Relaxed structures: Pm-3m AuZn(110) on Fm-3m TaN(100)

2 cells of AuZn(110) on 3 of TaN(100), with [001] along [011]; the film is strained by +4.8% and −1.2% in the plane and −0.6% along its normal. The learned potential PET-MAD placed the film on the substrate, for up to three pairs of terminations. DFT then relaxed up to 6 Å on each side of the interface, with the rest of the substrate held and the rest of the film rigid, and the same atoms of each slab alone.

The interface (12 Au, 18 N, 18 Ta and 12 Zn atoms), relaxed in r2SCAN+rVV10:
60
Lattice="3.1032 0 0 0 9.3095 0 0 0 38.4" pbc="T T F"
N 2.826 3.003 6.698
N 2.826 6.106 6.698
N 2.826 9.209 6.698
Ta 1.272 1.448 7.059
Ta 1.272 4.551 7.059
Ta 1.272 7.654 7.059
Ta 2.865 3.025 8.984
Ta 2.865 6.128 8.984
Ta 2.865 9.231 8.984
N 1.314 1.476 9.236
N 1.314 4.58 9.236
N 1.314 7.683 9.236
N 2.802 3.011 11.239
N 2.802 6.114 11.239
N 2.802 9.217 11.239
Ta 1.259 1.462 11.45
Ta 1.259 4.565 11.45
Ta 1.259 7.668 11.45
Ta 3.088 0.161 13.425
Ta 3.092 3.278 13.421
Ta 3.098 6.353 13.437
N 1.534 1.708 13.669
N 1.533 7.922 13.669
N 1.534 4.805 13.764
N 3.026 0.103 15.678
N 3.006 3.193 15.714
N 3.025 6.284 15.703
Ta 1.422 1.653 15.878
Ta 1.47 7.807 15.875
Ta 1.466 4.734 16.018
N 1.494 1.522 17.922
N 1.479 8.003 17.923
Ta 3.056 3.217 17.975
Ta 3.019 6.313 17.968
N 1.486 4.772 18.357
Ta 3.034 0.1 18.633
Zn 1.462 4.729 20.516
Au 3.027 2.403 20.699
Au 3.02 7.096 20.703
Zn 1.473 0.087 20.861
Au 3.009 4.861 22.689
Zn 1.463 2.561 22.923
Zn 1.459 7.199 22.931
Au 3.016 0.249 22.973
Zn 1.452 5.301 24.985
Zn 1.456 0.688 25.114
Au 3.006 3.042 25.081
Au 3.004 7.569 25.126
Au 3.005 0.337 27.262
Zn 1.454 2.664 27.262
Au 3.005 4.991 27.262
Zn 1.454 7.319 27.262
Au 3.007 2.663 29.422
Au 3.007 7.318 29.422
Zn 1.449 0.337 29.46
Zn 1.449 4.992 29.46
Au 3 0.336 31.619
Au 3 4.99 31.619
Zn 1.452 2.663 31.678
Zn 1.452 7.318 31.678

The strained slab of Pm-3m AuZn(110) alone (12 Au and 12 Zn atoms), relaxed in r2SCAN+rVV10:
24
Lattice="3.1032 0 0 0 9.3095 0 0 0 25.6" pbc="T T F"
Zn 1.359 0.279 7.344
Zn 1.359 4.934 7.341
Au 2.911 2.614 7.369
Au 2.911 7.264 7.368
Zn 1.36 2.727 9.494
Zn 1.36 7.38 9.493
Au 2.91 0.405 9.556
Au 2.91 5.059 9.559
Zn 1.36 0.71 11.723
Au 2.913 2.998 11.693
Zn 1.36 5.366 11.724
Au 2.912 7.655 11.692
Au 2.913 0.321 13.884
Zn 1.362 2.649 13.884
Au 2.913 4.976 13.884
Zn 1.362 7.303 13.884
Au 2.915 2.648 16.044
Au 2.915 7.303 16.044
Zn 1.357 0.322 16.082
Zn 1.357 4.977 16.082
Au 2.908 0.32 18.242
Au 2.908 4.975 18.242
Zn 1.36 2.648 18.3
Zn 1.36 7.303 18.3
